Relaxed structures from a DFT study of an adlayer of SiH on Cu(111)

They can include metastable forms and reference structures, such as a clean host or a free molecule. Learned potentials proposed many of the starting structures, and made any amorphous part.

A slab (Cu64HSi), relaxed in rev-vdW-DF2 with the first 32 atoms held:
66
Lattice="10.2041 0 0 -5.102 8.837 0 0 0 22.5" pbc="T T F"
Cu 1.276 0.736 6
Cu 3.826 0.736 6
Cu 6.378 0.736 6
Cu 8.929 0.736 6
Cu 0 2.946 6
Cu 2.551 2.946 6
Cu 5.102 2.946 6
Cu 7.653 2.946 6
Cu -1.276 5.155 6
Cu 1.275 5.155 6
Cu 3.826 5.155 6
Cu 6.378 5.155 6
Cu -2.551 7.364 6
Cu 0 7.364 6
Cu 2.551 7.364 6
Cu 5.102 7.364 6
Cu 0 0 8.083
Cu 2.551 0 8.083
Cu 5.102 0 8.083
Cu 7.653 0 8.083
Cu -1.276 2.209 8.083
Cu 1.275 2.209 8.083
Cu 3.826 2.209 8.083
Cu 6.378 2.209 8.083
Cu -2.551 4.418 8.083
Cu 0 4.418 8.083
Cu 2.551 4.418 8.083
Cu 5.102 4.418 8.083
Cu -3.827 6.628 8.083
Cu -1.276 6.628 8.083
Cu 1.276 6.628 8.083
Cu 3.826 6.628 8.083
Cu 2.515 1.488 10.145
Cu 1.252 3.702 10.149
Cu 3.788 3.704 10.145
Cu -2.583 5.909 10.148
Cu -0.025 5.905 10.147
Cu 2.522 5.902 10.149
Cu 5.07 5.914 10.146
Cu -3.858 8.118 10.143
Cu -1.307 8.119 10.147
Cu -0.029 1.496 10.166
Cu 5.067 1.5 10.164
Cu 7.623 1.49 10.156
Cu -1.297 3.698 10.162
Cu 6.336 3.699 10.164
Cu 1.251 8.111 10.162
Cu 3.792 8.114 10.165
Cu 1.227 0.733 12.217
Cu 3.794 0.737 12.216
Cu 6.341 0.76 12.22
Cu 8.884 0.762 12.221
Cu 2.504 2.872 12.217
Cu 7.614 2.966 12.221
Cu -1.333 5.181 12.216
Cu 1.166 5.218 12.237
Cu 3.865 5.231 12.22
Cu 6.359 5.182 12.216
Cu -2.59 7.386 12.217
Cu -0.052 7.401 12.216
Cu 5.08 7.407 12.217
Cu -0.034 2.968 12.252
Cu 5.049 2.976 12.257
Cu 2.514 7.383 12.252
Si 2.536 4.423 13.86
H 2.539 4.414 15.361

A slab (Cu64HSi), relaxed in rev-vdW-DF2 with the first 32 atoms held:
66
Lattice="10.2041 0 0 -5.102 8.837 0 0 0 22.5" pbc="T T F"
Cu 1.276 0.736 6
Cu 3.826 0.736 6
Cu 6.378 0.736 6
Cu 8.929 0.736 6
Cu 0 2.946 6
Cu 2.551 2.946 6
Cu 5.102 2.946 6
Cu 7.653 2.946 6
Cu -1.276 5.155 6
Cu 1.275 5.155 6
Cu 3.826 5.155 6
Cu 6.378 5.155 6
Cu -2.551 7.364 6
Cu 0 7.364 6
Cu 2.551 7.364 6
Cu 5.102 7.364 6
Cu 0 0 8.083
Cu 2.551 0 8.083
Cu 5.102 0 8.083
Cu 7.653 0 8.083
Cu -1.276 2.209 8.083
Cu 1.275 2.209 8.083
Cu 3.826 2.209 8.083
Cu 6.378 2.209 8.083
Cu -2.551 4.418 8.083
Cu 0 4.418 8.083
Cu 2.551 4.418 8.083
Cu 5.102 4.418 8.083
Cu -3.827 6.628 8.083
Cu -1.276 6.628 8.083
Cu 1.276 6.628 8.083
Cu 3.826 6.628 8.083
Cu -0.023 1.493 10.15
Cu 2.513 1.494 10.146
Cu -1.301 3.696 10.146
Cu 1.247 3.692 10.149
Cu 3.795 3.705 10.146
Cu 6.346 3.7 10.148
Cu -2.582 5.91 10.148
Cu 5.071 5.91 10.143
Cu -3.862 8.117 10.147
Cu 5.061 1.49 10.164
Cu 7.632 1.488 10.162
Cu -0.024 5.901 10.162
Cu 2.517 5.905 10.166
Cu -1.31 8.127 10.164
Cu 1.245 8.118 10.157
Cu 3.798 8.124 10.166
Cu 1.229 0.665 12.222
Cu 6.339 0.756 12.221
Cu -0.112 3.01 12.234
Cu 2.591 3.021 12.219
Cu 5.085 2.973 12.216
Cu 7.595 2.972 12.216
Cu -1.328 5.192 12.216
Cu 3.805 5.198 12.218
Cu 6.338 5.177 12.218
Cu -2.584 7.366 12.216
Cu -0.036 7.387 12.221
Cu 2.507 7.389 12.221
Cu 5.054 7.362 12.217
Cu 3.775 0.766 12.256
Cu 8.895 0.759 12.252
Cu 1.239 5.172 12.253
Si 1.257 2.225 13.86
H 1.256 2.228 15.361

A slab (Cu64HSi), relaxed in rev-vdW-DF2 with the first 32 atoms held:
66
Lattice="10.2041 0 0 -5.102 8.837 0 0 0 22.5" pbc="T T F"
Cu 1.276 0.736 6
Cu 3.826 0.736 6
Cu 6.378 0.736 6
Cu 8.929 0.736 6
Cu 0 2.946 6
Cu 2.551 2.946 6
Cu 5.102 2.946 6
Cu 7.653 2.946 6
Cu -1.276 5.155 6
Cu 1.275 5.155 6
Cu 3.826 5.155 6
Cu 6.378 5.155 6
Cu -2.551 7.364 6
Cu 0 7.364 6
Cu 2.551 7.364 6
Cu 5.102 7.364 6
Cu 0 0 8.083
Cu 2.551 0 8.083
Cu 5.102 0 8.083
Cu 7.653 0 8.083
Cu -1.276 2.209 8.083
Cu 1.275 2.209 8.083
Cu 3.826 2.209 8.083
Cu 6.378 2.209 8.083
Cu -2.551 4.418 8.083
Cu 0 4.418 8.083
Cu 2.551 4.418 8.083
Cu 5.102 4.418 8.083
Cu -3.827 6.628 8.083
Cu -1.276 6.628 8.083
Cu 1.276 6.628 8.083
Cu 3.826 6.628 8.083
Cu -0.033 1.491 10.147
Cu 2.525 1.488 10.146
Cu 5.072 1.484 10.149
Cu 7.62 1.496 10.147
Cu -1.308 3.701 10.143
Cu 1.243 3.701 10.148
Cu -0.037 5.908 10.146
Cu -1.3 8.121 10.149
Cu 1.237 8.123 10.145
Cu 3.802 3.693 10.162
Cu 6.342 3.696 10.166
Cu -2.581 5.915 10.165
Cu 2.515 5.919 10.164
Cu 5.071 5.909 10.157
Cu -3.848 8.117 10.162
Cu 3.785 8.118 10.164
Cu 1.216 0.764 12.216
Cu 3.714 0.802 12.234
Cu 6.414 0.812 12.221
Cu 8.909 0.765 12.216
Cu -0.041 2.969 12.218
Cu 2.497 2.983 12.216
Cu 7.629 2.989 12.217
Cu -1.325 5.153 12.218
Cu 1.242 5.157 12.216
Cu 3.789 5.179 12.221
Cu 6.332 5.181 12.221
Cu -0.046 7.294 12.219
Cu 5.063 7.385 12.221
Cu 5.064 2.964 12.252
Cu -2.585 7.388 12.252
Cu 2.499 7.395 12.256
Si 5.079 0.012 13.86
H 5.073 0.009 15.362

A slab (Cu64HSi), relaxed in rev-vdW-DF2 with the first 32 atoms held:
66
Lattice="10.2041 0 0 -5.102 8.837 0 0 0 22.5" pbc="T T F"
Cu 1.276 0.736 6
Cu 3.826 0.736 6
Cu 6.378 0.736 6
Cu 8.929 0.736 6
Cu 0 2.946 6
Cu 2.551 2.946 6
Cu 5.102 2.946 6
Cu 7.653 2.946 6
Cu -1.276 5.155 6
Cu 1.275 5.155 6
Cu 3.826 5.155 6
Cu 6.378 5.155 6
Cu -2.551 7.364 6
Cu 0 7.364 6
Cu 2.551 7.364 6
Cu 5.102 7.364 6
Cu 0 0 8.083
Cu 2.551 0 8.083
Cu 5.102 0 8.083
Cu 7.653 0 8.083
Cu -1.276 2.209 8.083
Cu 1.275 2.209 8.083
Cu 3.826 2.209 8.083
Cu 6.378 2.209 8.083
Cu -2.551 4.418 8.083
Cu 0 4.418 8.083
Cu 2.551 4.418 8.083
Cu 5.102 4.418 8.083
Cu -3.827 6.628 8.083
Cu -1.276 6.628 8.083
Cu 1.276 6.628 8.083
Cu 3.826 6.628 8.083
Cu 1.244 8.119 10.133
Cu -0.039 1.487 10.161
Cu 2.531 1.484 10.165
Cu 5.075 1.486 10.15
Cu 7.624 1.493 10.152
Cu -1.303 3.698 10.153
Cu 1.244 3.709 10.161
Cu 3.791 3.699 10.151
Cu 6.347 3.698 10.157
Cu -2.58 5.909 10.157
Cu -0.032 5.907 10.152
Cu 2.515 5.917 10.155
Cu 5.067 5.912 10.154
Cu -3.859 8.123 10.151
Cu -1.301 8.118 10.15
Cu 3.786 8.119 10.155
Cu 1.237 0.76 12.219
Cu 8.887 0.763 12.246
Cu 6.351 0.865 12.222
Cu -0.035 2.966 12.217
Cu 2.511 2.967 12.219
Cu 5.052 2.991 12.217
Cu 7.623 2.996 12.217
Cu -1.334 5.156 12.217
Cu 1.232 5.177 12.246
Cu 3.794 5.167 12.217
Cu 6.334 5.18 12.227
Cu -0.125 7.323 12.222
Cu -2.616 7.385 12.217
Cu 2.566 7.355 12.239
Cu 5.075 7.386 12.217
Cu 3.804 0.75 12.261
Si 1.18 8.156 13.86
H 1.179 8.157 15.362

A slab (Cu64HSi), relaxed in rev-vdW-DF2 with the first 32 atoms held:
66
Lattice="10.2041 0 0 -5.102 8.837 0 0 0 22.5" pbc="T T F"
Cu 1.276 0.736 6
Cu 3.826 0.736 6
Cu 6.378 0.736 6
Cu 8.929 0.736 6
Cu 0 2.946 6
Cu 2.551 2.946 6
Cu 5.102 2.946 6
Cu 7.653 2.946 6
Cu -1.276 5.155 6
Cu 1.275 5.155 6
Cu 3.826 5.155 6
Cu 6.378 5.155 6
Cu -2.551 7.364 6
Cu 0 7.364 6
Cu 2.551 7.364 6
Cu 5.102 7.364 6
Cu 0 0 8.083
Cu 2.551 0 8.083
Cu 5.102 0 8.083
Cu 7.653 0 8.083
Cu -1.276 2.209 8.083
Cu 1.275 2.209 8.083
Cu 3.826 2.209 8.083
Cu 6.378 2.209 8.083
Cu -2.551 4.418 8.083
Cu 0 4.418 8.083
Cu 2.551 4.418 8.083
Cu 5.102 4.418 8.083
Cu -3.827 6.628 8.083
Cu -1.276 6.628 8.083
Cu 1.276 6.628 8.083
Cu 3.826 6.628 8.083
Cu -1.307 8.119 10.133
Cu -0.02 1.484 10.165
Cu 2.524 1.486 10.15
Cu 5.073 1.492 10.152
Cu 7.614 1.487 10.16
Cu -1.307 3.708 10.161
Cu 1.24 3.699 10.151
Cu 3.797 3.698 10.157
Cu 6.35 3.698 10.153
Cu -2.583 5.907 10.152
Cu -0.036 5.917 10.154
Cu 2.516 5.911 10.154
Cu 5.073 5.909 10.157
Cu -3.851 8.117 10.15
Cu 1.235 8.119 10.154
Cu 3.794 8.123 10.151
Cu 6.337 0.763 12.246
Cu 8.89 0.76 12.219
Cu 3.8 0.864 12.223
Cu -0.04 2.966 12.219
Cu 2.501 2.99 12.217
Cu 5.072 2.995 12.217
Cu 7.618 2.966 12.217
Cu -1.319 5.177 12.246
Cu 1.243 5.166 12.217
Cu 3.783 5.179 12.227
Cu 6.319 5.155 12.217
Cu -2.675 7.323 12.222
Cu 0.017 7.354 12.239
Cu 2.524 7.386 12.217
Cu 5.038 7.385 12.217
Cu 1.253 0.749 12.261
Si -1.368 8.152 13.86
H -1.368 8.151 15.362

A slab (Cu64H4Si4), relaxed in rev-vdW-DF2 with the first 32 atoms held:
72
Lattice="10.2041 0 0 -5.102 8.837 0 0 0 22.5" pbc="T T F"
Cu 1.276 0.736 6
Cu 3.826 0.736 6
Cu 6.378 0.736 6
Cu 8.929 0.736 6
Cu 0 2.946 6
Cu 2.551 2.946 6
Cu 5.102 2.946 6
Cu 7.653 2.946 6
Cu -1.276 5.155 6
Cu 1.275 5.155 6
Cu 3.826 5.155 6
Cu 6.378 5.155 6
Cu -2.551 7.364 6
Cu 0 7.364 6
Cu 2.551 7.364 6
Cu 5.102 7.364 6
Cu 0 0 8.083
Cu 2.551 0 8.083
Cu 5.102 0 8.083
Cu 7.653 0 8.083
Cu -1.276 2.209 8.083
Cu 1.275 2.209 8.083
Cu 3.826 2.209 8.083
Cu 6.378 2.209 8.083
Cu -2.551 4.418 8.083
Cu 0 4.418 8.083
Cu 2.551 4.418 8.083
Cu 5.102 4.418 8.083
Cu -3.827 6.628 8.083
Cu -1.276 6.628 8.083
Cu 1.276 6.628 8.083
Cu 3.826 6.628 8.083
Cu 2.512 5.899 10.147
Cu -3.855 8.126 10.148
Cu -1.319 8.128 10.116
Cu 3.817 8.127 10.115
Cu -0.041 1.496 10.161
Cu 2.534 1.492 10.159
Cu 5.085 1.487 10.173
Cu 7.61 1.479 10.175
Cu -1.308 3.694 10.164
Cu 1.246 3.702 10.163
Cu 3.798 3.698 10.162
Cu 6.35 3.701 10.168
Cu -2.566 5.907 10.173
Cu -0.022 5.895 10.153
Cu 5.059 5.907 10.169
Cu 1.245 8.112 10.155
Cu -0.146 7.391 12.131
Cu 2.615 7.396 12.125
Cu 1.236 0.77 12.219
Cu -0.042 2.959 12.219
Cu 2.511 2.954 12.227
Cu 5.064 2.997 12.23
Cu 7.615 2.99 12.222
Cu 6.337 5.181 12.231
Cu -2.633 7.399 12.22
Cu 5.103 7.397 12.217
Cu 3.788 0.784 12.287
Cu 6.332 0.804 12.314
Cu 8.889 0.781 12.281
Cu 1.239 5.146 12.296
Cu -1.314 5.168 12.288
Cu 3.782 5.168 12.285
Si 0.045 6.164 14.169
Si 2.437 6.15 14.16
Si 0.047 8.619 14.166
Si 2.443 8.605 14.171
H 4.366 0.365 15.304
H 8.346 0.373 15.288
H -0.749 5.558 15.29
H 3.217 5.568 15.3

A slab (Cu64H4Si4), relaxed in rev-vdW-DF2 with the first 32 atoms held:
72
Lattice="10.2041 0 0 -5.102 8.837 0 0 0 22.5" pbc="T T F"
Cu 1.276 0.736 6
Cu 3.826 0.736 6
Cu 6.378 0.736 6
Cu 8.929 0.736 6
Cu 0 2.946 6
Cu 2.551 2.946 6
Cu 5.102 2.946 6
Cu 7.653 2.946 6
Cu -1.276 5.155 6
Cu 1.275 5.155 6
Cu 3.826 5.155 6
Cu 6.378 5.155 6
Cu -2.551 7.364 6
Cu 0 7.364 6
Cu 2.551 7.364 6
Cu 5.102 7.364 6
Cu 0 0 8.083
Cu 2.551 0 8.083
Cu 5.102 0 8.083
Cu 7.653 0 8.083
Cu -1.276 2.209 8.083
Cu 1.275 2.209 8.083
Cu 3.826 2.209 8.083
Cu 6.378 2.209 8.083
Cu -2.551 4.418 8.083
Cu 0 4.418 8.083
Cu 2.551 4.418 8.083
Cu 5.102 4.418 8.083
Cu -3.827 6.628 8.083
Cu -1.276 6.628 8.083
Cu 1.276 6.628 8.083
Cu 3.826 6.628 8.083
Cu -0.04 1.483 10.143
Cu 2.522 1.489 10.148
Cu 1.247 3.712 10.143
Cu 3.812 3.703 10.11
Cu 5.09 5.898 10.147
Cu -3.852 8.103 10.11
Cu 5.057 1.48 10.184
Cu 7.614 1.477 10.162
Cu -1.266 3.676 10.173
Cu 6.368 3.681 10.158
Cu -2.555 5.9 10.158
Cu -0.023 5.923 10.162
Cu 2.531 5.913 10.162
Cu -1.304 8.136 10.184
Cu 1.246 8.118 10.214
Cu 3.798 8.107 10.162
Cu 1.148 0.607 12.145
Cu 2.599 3.121 12.145
Cu 5.077 3.036 12.211
Cu 7.652 2.987 12.222
Cu -1.312 5.135 12.222
Cu 3.851 5.195 12.205
Cu 6.368 5.16 12.231
Cu -2.642 7.341 12.211
Cu 5.08 7.323 12.205
Cu 8.87 0.756 12.276
Cu 6.287 0.895 12.283
Cu 0.024 2.932 12.306
Cu 1.229 5.195 12.277
Cu 2.607 7.332 12.279
Cu -0.183 7.363 12.283
Cu 3.665 0.83 12.441
Si 1.694 1.968 13.805
Si 7.541 0.007 14.111
Si 1.213 6.721 14.111
Si 0.021 8.825 14.162
H 1.654 1.991 15.307
H 8.199 0.355 15.414
H 1.241 5.978 15.414
H 4.521 0.336 15.492

A slab (Cu64H4Si4), relaxed in rev-vdW-DF2 with the first 32 atoms held:
72
Lattice="10.2041 0 0 -5.102 8.837 0 0 0 22.5" pbc="T T F"
Cu 1.276 0.736 6
Cu 3.826 0.736 6
Cu 6.378 0.736 6
Cu 8.929 0.736 6
Cu 0 2.946 6
Cu 2.551 2.946 6
Cu 5.102 2.946 6
Cu 7.653 2.946 6
Cu -1.276 5.155 6
Cu 1.275 5.155 6
Cu 3.826 5.155 6
Cu 6.378 5.155 6
Cu -2.551 7.364 6
Cu 0 7.364 6
Cu 2.551 7.364 6
Cu 5.102 7.364 6
Cu 0 0 8.083
Cu 2.551 0 8.083
Cu 5.102 0 8.083
Cu 7.653 0 8.083
Cu -1.276 2.209 8.083
Cu 1.275 2.209 8.083
Cu 3.826 2.209 8.083
Cu 6.378 2.209 8.083
Cu -2.551 4.418 8.083
Cu 0 4.418 8.083
Cu 2.551 4.418 8.083
Cu 5.102 4.418 8.083
Cu -3.827 6.628 8.083
Cu -1.276 6.628 8.083
Cu 1.276 6.628 8.083
Cu 3.826 6.628 8.083
Cu 2.511 1.482 10.143
Cu 5.073 1.489 10.148
Cu 3.798 3.712 10.143
Cu 6.362 3.703 10.111
Cu -2.563 5.898 10.147
Cu -1.301 8.103 10.11
Cu -0.039 1.477 10.162
Cu 7.608 1.48 10.184
Cu -1.285 3.681 10.158
Cu 1.285 3.676 10.173
Cu -0.004 5.9 10.158
Cu 2.528 5.922 10.162
Cu 5.082 5.913 10.162
Cu -3.855 8.107 10.162
Cu 1.247 8.136 10.184
Cu 3.797 8.118 10.214
Cu 3.7 0.607 12.145
Cu 5.15 3.12 12.146
Cu -0.001 2.987 12.222
Cu 7.628 3.036 12.211
Cu 1.238 5.135 12.221
Cu -1.286 5.161 12.231
Cu 6.402 5.195 12.205
Cu -2.573 7.323 12.205
Cu -0.091 7.341 12.211
Cu 1.217 0.757 12.277
Cu 8.838 0.896 12.283
Cu 2.574 2.932 12.306
Cu 3.78 5.195 12.276
Cu 5.157 7.332 12.28
Cu 2.367 7.363 12.283
Cu 6.216 0.829 12.439
Si 4.242 1.969 13.805
Si 10.092 0.007 14.112
Si 3.764 6.721 14.111
Si 2.572 8.825 14.162
H 4.206 1.99 15.308
H 0.546 0.357 15.414
H 3.789 5.977 15.414
H 7.068 0.336 15.49

A slab (Cu64H6Si6), relaxed in rev-vdW-DF2 with the first 32 atoms held:
76
Lattice="10.2041 0 0 -5.102 8.837 0 0 0 22.5" pbc="T T F"
Cu 1.276 0.736 6
Cu 3.826 0.736 6
Cu 6.378 0.736 6
Cu 8.929 0.736 6
Cu 0 2.946 6
Cu 2.551 2.946 6
Cu 5.102 2.946 6
Cu 7.653 2.946 6
Cu -1.276 5.155 6
Cu 1.275 5.155 6
Cu 3.826 5.155 6
Cu 6.378 5.155 6
Cu -2.551 7.364 6
Cu 0 7.364 6
Cu 2.551 7.364 6
Cu 5.102 7.364 6
Cu 0 0 8.083
Cu 2.551 0 8.083
Cu 5.102 0 8.083
Cu 7.653 0 8.083
Cu -1.276 2.209 8.083
Cu 1.275 2.209 8.083
Cu 3.826 2.209 8.083
Cu 6.378 2.209 8.083
Cu -2.551 4.418 8.083
Cu 0 4.418 8.083
Cu 2.551 4.418 8.083
Cu 5.102 4.418 8.083
Cu -3.827 6.628 8.083
Cu -1.276 6.628 8.083
Cu 1.276 6.628 8.083
Cu 3.826 6.628 8.083
Cu 7.621 1.466 10.135
Cu -1.285 3.713 10.135
Cu 1.251 3.704 10.147
Cu 3.79 3.704 10.148
Cu 6.328 3.711 10.131
Cu 5.065 5.912 10.148
Cu 3.796 8.111 10.147
Cu -0.037 1.494 10.157
Cu 2.521 1.485 10.187
Cu 5.071 1.494 10.156
Cu -2.585 5.908 10.156
Cu -0.025 5.915 10.156
Cu 2.517 5.911 10.202
Cu -3.852 8.121 10.187
Cu -1.311 8.121 10.189
Cu 1.242 8.11 10.156
Cu 7.602 2.975 12.079
Cu 6.304 0.733 12.227
Cu 8.899 0.729 12.232
Cu -0.009 2.975 12.232
Cu 2.501 2.979 12.217
Cu 5.011 2.975 12.237
Cu -1.309 5.22 12.227
Cu 6.307 5.22 12.237
Cu -0.05 7.393 12.23
Cu 5.049 7.391 12.217
Cu 1.218 0.77 12.288
Cu 3.779 0.768 12.293
Cu 1.22 5.181 12.286
Cu 3.782 5.181 12.285
Cu -2.602 7.39 12.293
Cu 2.5 7.4 12.286
Si 7.6 0.584 14.26
Si -0.558 1.795 14.251
Si 5.551 1.774 14.264
Si 5.568 4.15 14.254
Si -0.532 4.173 14.26
Si -2.586 5.352 14.264
H 0.449 1.213 15.201
H 4.557 1.171 15.216
H 4.565 4.729 15.209
H 0.459 4.768 15.219
H -2.562 6.514 15.216
H 2.478 8.265 15.219

A slab (Cu64H6Si6), relaxed in rev-vdW-DF2 with the first 32 atoms held:
76
Lattice="10.2041 0 0 -5.102 8.837 0 0 0 22.5" pbc="T T F"
Cu 1.276 0.736 6
Cu 3.826 0.736 6
Cu 6.378 0.736 6
Cu 8.929 0.736 6
Cu 0 2.946 6
Cu 2.551 2.946 6
Cu 5.102 2.946 6
Cu 7.653 2.946 6
Cu -1.276 5.155 6
Cu 1.275 5.155 6
Cu 3.826 5.155 6
Cu 6.378 5.155 6
Cu -2.551 7.364 6
Cu 0 7.364 6
Cu 2.551 7.364 6
Cu 5.102 7.364 6
Cu 0 0 8.083
Cu 2.551 0 8.083
Cu 5.102 0 8.083
Cu 7.653 0 8.083
Cu -1.276 2.209 8.083
Cu 1.275 2.209 8.083
Cu 3.826 2.209 8.083
Cu 6.378 2.209 8.083
Cu -2.551 4.418 8.083
Cu 0 4.418 8.083
Cu 2.551 4.418 8.083
Cu 5.102 4.418 8.083
Cu -3.827 6.628 8.083
Cu -1.276 6.628 8.083
Cu 1.276 6.628 8.083
Cu 3.826 6.628 8.083
Cu -0.037 5.898 10.148
Cu -3.847 8.123 10.142
Cu -1.298 8.127 10.124
Cu 1.256 8.132 10.122
Cu 3.783 8.121 10.144
Cu -0.036 1.485 10.174
Cu 2.513 1.485 10.187
Cu 5.071 1.485 10.173
Cu 7.637 1.499 10.155
Cu -1.304 3.698 10.165
Cu 1.251 3.719 10.179
Cu 3.796 3.706 10.169
Cu 6.348 3.707 10.165
Cu -2.586 5.923 10.169
Cu 2.539 5.903 10.161
Cu 5.085 5.902 10.155
Cu -0.047 7.397 12.125
Cu -0.024 2.997 12.217
Cu 2.509 2.98 12.223
Cu 5.04 2.962 12.22
Cu 7.608 2.978 12.23
Cu -2.58 7.445 12.215
Cu 2.49 7.355 12.218
Cu 5.058 7.396 12.152
Cu 1.192 0.774 12.305
Cu 3.778 0.759 12.297
Cu 6.355 0.806 12.251
Cu 8.869 0.808 12.295
Cu -1.342 5.151 12.254
Cu 1.238 5.199 12.3
Cu 3.823 5.184 12.303
Cu 6.347 5.152 12.3
Si 5.281 6.219 14.237
Si 1.094 6.981 14.204
Si -1.176 7.848 14.201
Si 4.841 8.575 14.236
Si 7.597 0.096 14.287
Si -2.571 5.893 14.284
H 3.73 0.122 15.195
H 0.603 0.516 15.189
H 4.434 5.439 15.203
H 1.287 5.874 15.204
H 7.179 1.109 15.316
H -2.129 4.88 15.303

A slab (Cu64H6Si6), relaxed in rev-vdW-DF2 with the first 32 atoms held:
76
Lattice="10.2041 0 0 -5.102 8.837 0 0 0 22.5" pbc="T T F"
Cu 1.276 0.736 6
Cu 3.826 0.736 6
Cu 6.378 0.736 6
Cu 8.929 0.736 6
Cu 0 2.946 6
Cu 2.551 2.946 6
Cu 5.102 2.946 6
Cu 7.653 2.946 6
Cu -1.276 5.155 6
Cu 1.275 5.155 6
Cu 3.826 5.155 6
Cu 6.378 5.155 6
Cu -2.551 7.364 6
Cu 0 7.364 6
Cu 2.551 7.364 6
Cu 5.102 7.364 6
Cu 0 0 8.083
Cu 2.551 0 8.083
Cu 5.102 0 8.083
Cu 7.653 0 8.083
Cu -1.276 2.209 8.083
Cu 1.275 2.209 8.083
Cu 3.826 2.209 8.083
Cu 6.378 2.209 8.083
Cu -2.551 4.418 8.083
Cu 0 4.418 8.083
Cu 2.551 4.418 8.083
Cu 5.102 4.418 8.083
Cu -3.827 6.628 8.083
Cu -1.276 6.628 8.083
Cu 1.276 6.628 8.083
Cu 3.826 6.628 8.083
Cu 5.076 1.483 10.14
Cu 1.251 8.12 10.141
Cu -0.019 1.475 10.158
Cu 2.516 1.489 10.151
Cu 7.627 1.48 10.177
Cu -1.307 3.693 10.161
Cu 1.242 3.688 10.162
Cu 3.813 3.696 10.165
Cu 6.36 3.689 10.155
Cu -2.587 5.904 10.18
Cu -0.024 5.892 10.154
Cu 2.536 5.909 10.165
Cu 5.081 5.903 10.16
Cu -3.85 8.097 10.182
Cu -1.293 8.113 10.162
Cu 3.811 8.117 10.154
Cu 6.222 0.699 12.244
Cu 8.959 0.738 12.248
Cu 3.759 0.792 12.205
Cu 2.502 2.974 12.214
Cu 7.634 3.032 12.246
Cu 6.318 5.113 12.238
Cu 1.246 5.157 12.213
Cu -0.01 7.342 12.205
Cu 1.269 0.753 12.271
Cu 5.038 2.939 12.254
Cu -0.022 2.966 12.271
Cu -1.287 5.196 12.266
Cu 3.77 5.165 12.279
Cu -2.48 7.434 12.259
Cu 2.48 7.38 12.254
Cu 5 7.389 12.251
Si 7.591 0.083 14.103
Si 6.39 2.179 14.114
Si 8.811 2.181 14.124
Si -2.643 5.943 14.124
Si 5.142 5.94 14.129
Si -3.844 8.037 14.116
H 1.235 0.001 15.386
H -0.735 2.56 15.419
H 5.702 2.601 15.38
H -1.958 5.514 15.388
H 4.484 5.555 15.421
H 2.513 8.118 15.373

A slab (Cu64H8Si8), relaxed in rev-vdW-DF2 with the first 32 atoms held:
80
Lattice="10.2041 0 0 -5.102 8.837 0 0 0 22.5" pbc="T T F"
Cu 1.276 0.736 6
Cu 3.826 0.736 6
Cu 6.378 0.736 6
Cu 8.929 0.736 6
Cu 0 2.946 6
Cu 2.551 2.946 6
Cu 5.102 2.946 6
Cu 7.653 2.946 6
Cu -1.276 5.155 6
Cu 1.275 5.155 6
Cu 3.826 5.155 6
Cu 6.378 5.155 6
Cu -2.551 7.364 6
Cu 0 7.364 6
Cu 2.551 7.364 6
Cu 5.102 7.364 6
Cu 0 0 8.083
Cu 2.551 0 8.083
Cu 5.102 0 8.083
Cu 7.653 0 8.083
Cu -1.276 2.209 8.083
Cu 1.275 2.209 8.083
Cu 3.826 2.209 8.083
Cu 6.378 2.209 8.083
Cu -2.551 4.418 8.083
Cu 0 4.418 8.083
Cu 2.551 4.418 8.083
Cu 5.102 4.418 8.083
Cu -3.827 6.628 8.083
Cu -1.276 6.628 8.083
Cu 1.276 6.628 8.083
Cu 3.826 6.628 8.083
Cu 5.051 1.496 10.141
Cu 7.644 1.498 10.139
Cu 1.246 3.678 10.131
Cu -0.036 5.894 10.133
Cu 2.533 5.889 10.132
Cu -1.328 8.118 10.14
Cu 1.249 8.146 10.117
Cu -0.01 1.493 10.186
Cu 2.504 1.487 10.182
Cu -1.311 3.693 10.165
Cu 3.806 3.69 10.168
Cu 6.351 3.712 10.206
Cu -2.586 5.916 10.189
Cu 5.079 5.915 10.187
Cu -3.853 8.102 10.201
Cu 3.823 8.122 10.15
Cu -0.015 7.396 12.12
Cu 2.473 7.392 12.12
Cu 3.755 0.792 12.244
Cu 6.33 0.787 12.175
Cu 8.91 0.799 12.242
Cu -1.353 5.154 12.245
Cu 1.23 5.164 12.176
Cu 3.809 5.157 12.243
Cu 1.231 0.747 12.34
Cu -0.043 2.987 12.277
Cu 2.501 2.982 12.261
Cu 5.055 2.963 12.271
Cu 7.604 2.962 12.288
Cu 6.33 5.21 12.342
Cu -2.586 7.398 12.324
Cu 5.045 7.395 12.319
Si 5.145 1.162 14.23
Si 7.534 1.188 14.226
Si 0.034 4.754 14.223
Si 2.426 4.783 14.227
Si -1.804 6.215 14.335
Si 4.288 6.21 14.332
Si -1.814 8.568 14.333
Si 4.269 8.563 14.331
H 4.871 2.451 14.969
H 2.689 3.491 14.967
H 7.818 2.401 15.076
H -0.233 3.544 15.084
H 0.147 0.286 15.322
H 2.313 0.265 15.343
H -2.78 5.659 15.332
H 5.26 5.679 15.346
